Relaxed structures: R-3m Sb(0001) on Pm-3m Ni3Si(111)

4 cells of Sb(0001) on 3 of Ni3Si(111), with [11-20] along [1-21]; the film is strained by −2.2% and −2.2% in the plane and +2.9% along its normal. The learned potential PET-MAD placed the film on the substrate, for up to three pairs of terminations. DFT then relaxed up to 6 Å on each side of the interface, with the rest of the substrate held and the rest of the film rigid, and the same atoms of each slab alone.

The interface (Ni54Sb32Si18), relaxed in r2SCAN+rVV10:
104
Lattice="0 8.4701 0 -7.3353 -4.235 0 0 0 38.4" pbc="T T F"
Ni -7.333 -2.803 6.525
Si -4.891 -2.818 6.534
Ni -6.12 -0.71 6.523
Ni -3.648 -0.71 6.53
Ni -1.23 -0.71 6.523
Ni -4.888 1.432 6.525
Si -2.446 1.417 6.534
Ni -6.093 3.525 6.53
Ni -3.675 3.525 6.523
Ni -1.203 3.525 6.53
Ni -2.443 5.667 6.525
Si -0.001 5.652 6.534
Ni -6.12 -3.525 8.508
Si -7.331 -1.409 8.47
Ni -4.891 -1.407 8.507
Si -2.441 -1.409 8.47
Ni -6.117 0.707 8.504
Ni -3.675 0.71 8.508
Ni -1.227 0.707 8.504
Si -4.886 2.826 8.47
Ni -2.446 2.828 8.507
Ni -3.672 4.942 8.504
Ni -1.23 4.945 8.508
Ni -0.001 7.063 8.507
Si -7.334 -4.233 10.489
Ni -6.115 -2.114 10.482
Ni -3.667 -2.118 10.48
Si -4.889 0.002 10.489
Ni -2.447 -0.001 10.48
Ni -6.112 2.117 10.48
Ni -3.67 2.121 10.482
Ni -1.222 2.117 10.48
Ni -4.893 4.234 10.48
Si -2.444 4.237 10.489
Ni -0.002 4.234 10.48
Ni -1.225 6.356 10.482
Si -4.891 -2.822 12.431
Si -2.446 1.413 12.435
Si -0.001 5.648 12.421
Ni -6.117 -0.707 12.478
Ni -3.666 -0.707 12.496
Ni -1.23 -0.7 12.489
Ni -4.884 1.416 12.492
Ni -0.001 1.416 12.496
Ni -6.109 3.532 12.477
Ni -3.671 3.53 12.496
Ni -1.226 3.521 12.49
Ni -2.447 5.652 12.478
Ni -6.135 0.715 14.45
Ni -7.331 2.803 14.447
Ni -1.206 4.957 14.447
Ni -4.908 -1.422 14.461
Ni -3.656 0.711 14.482
Ni -1.236 0.713 14.481
Si -4.898 2.82 14.502
Ni -2.447 2.812 14.483
Si 0.001 2.83 14.504
Ni -6.098 4.936 14.464
Ni -3.672 4.962 14.461
Si -2.438 7.055 14.503
Si -4.936 0.018 16.308
Si -7.329 4.184 16.31
Si -2.404 4.265 16.309
Ni -6.108 -2.14 16.495
Ni -3.684 -2.105 16.486
Ni -2.436 -0.001 16.524
Ni -6.103 2.11 16.528
Ni -3.667 2.105 16.516
Ni -1.224 2.118 16.521
Ni -4.866 4.247 16.487
Ni -0.012 4.228 16.523
Ni -1.217 6.362 16.526
Sb -7.259 -2.428 18.711
Sb -3.365 -0.967 18.715
Sb -4.07 3.356 18.697
Sb -0.023 5.645 18.723
Sb -2.434 1.418 20.212
Sb -2.443 5.326 20.322
Sb -5.871 -0.526 20.362
Sb -6.379 3.683 20.352
Sb -4.888 -2.806 22.58
Sb -1.25 -0.693 22.599
Sb -4.867 1.462 22.622
Sb -1.173 3.526 22.611
Sb -7.315 -2.79 24.191
Sb -3.648 -0.672 24.191
Sb -7.315 1.445 24.191
Sb -3.648 3.563 24.191
Sb -6.092 -0.667 26.515
Sb -2.424 1.45 26.515
Sb -6.092 3.568 26.515
Sb -2.424 5.685 26.515
Sb -4.872 -2.789 28.057
Sb -1.205 -0.672 28.057
Sb -4.872 1.446 28.057
Sb -1.205 3.563 28.057
Sb -7.315 -2.782 30.454
Sb -3.647 -0.664 30.454
Sb -7.315 1.453 30.454
Sb -3.647 3.571 30.454
Sb -6.093 -0.667 32.002
Sb -2.425 1.451 32.002
Sb -6.093 3.568 32.002
Sb -2.425 5.686 32.002

The strained slab of R-3m Sb(0001) alone (Sb32), relaxed in r2SCAN+rVV10:
32
Lattice="0 8.4701 0 -7.3353 -4.235 0 0 0 26.88" pbc="T T F"
Sb -3.689 -0.722 6.782
Sb -0.021 1.396 6.782
Sb -3.689 3.513 6.785
Sb -0.021 5.631 6.784
Sb -6.13 -0.715 8.336
Sb -2.462 1.401 8.336
Sb -6.131 3.521 8.336
Sb -2.463 5.638 8.336
Sb -4.897 -2.813 10.721
Sb -1.229 -0.696 10.721
Sb -4.897 1.422 10.721
Sb -1.229 3.539 10.721
Sb -3.669 -0.687 12.27
Sb -0.001 1.431 12.27
Sb -3.669 3.548 12.27
Sb -0.001 5.666 12.27
Sb -6.113 -0.682 14.594
Sb -2.446 1.435 14.594
Sb -6.113 3.553 14.594
Sb -2.446 5.671 14.594
Sb -4.894 -2.804 16.136
Sb -1.226 -0.687 16.136
Sb -4.894 1.431 16.136
Sb -1.226 3.548 16.136
Sb -3.669 -0.679 18.533
Sb -0.001 1.439 18.533
Sb -3.669 3.556 18.533
Sb -0.001 5.674 18.533
Sb -6.115 -0.682 20.081
Sb -2.447 1.436 20.081
Sb -6.115 3.554 20.081
Sb -2.447 5.671 20.081
